Relaxed crystal structures

ZnGeTeO6 (P321), relaxed in HSE06:
{"group": "P321", "cell": {"a": 8.47, "c": 4.57}, "sites": [["Zn", "3e", 0.6329, 0, 0], ["Ge", "3f", 0.3051, 0, 0.5], ["Te", "1a", 0, 0, 0], ["Te", "2d", "1/3", "2/3", 0.5111], ["O", "6g", 0.1073, 0.893, 0.762], ["O", "6g", 0.4709, 0.5868, 0.7317], ["O", "6g", 0.2269, 0.7821, 0.2866]]}

ZnGeTeO6 (P-31c), relaxed in HSE06:
{"group": "P-31c", "cell": {"a": 4.918, "c": 8.566}, "sites": [["Te", "2b", 0, 0, 0], ["Zn", "2c", "1/3", "2/3", 0.25], ["Ge", "2d", "2/3", "1/3", 0.25], ["O", "12i", 0.3395, 0.0265, 0.1247]]}
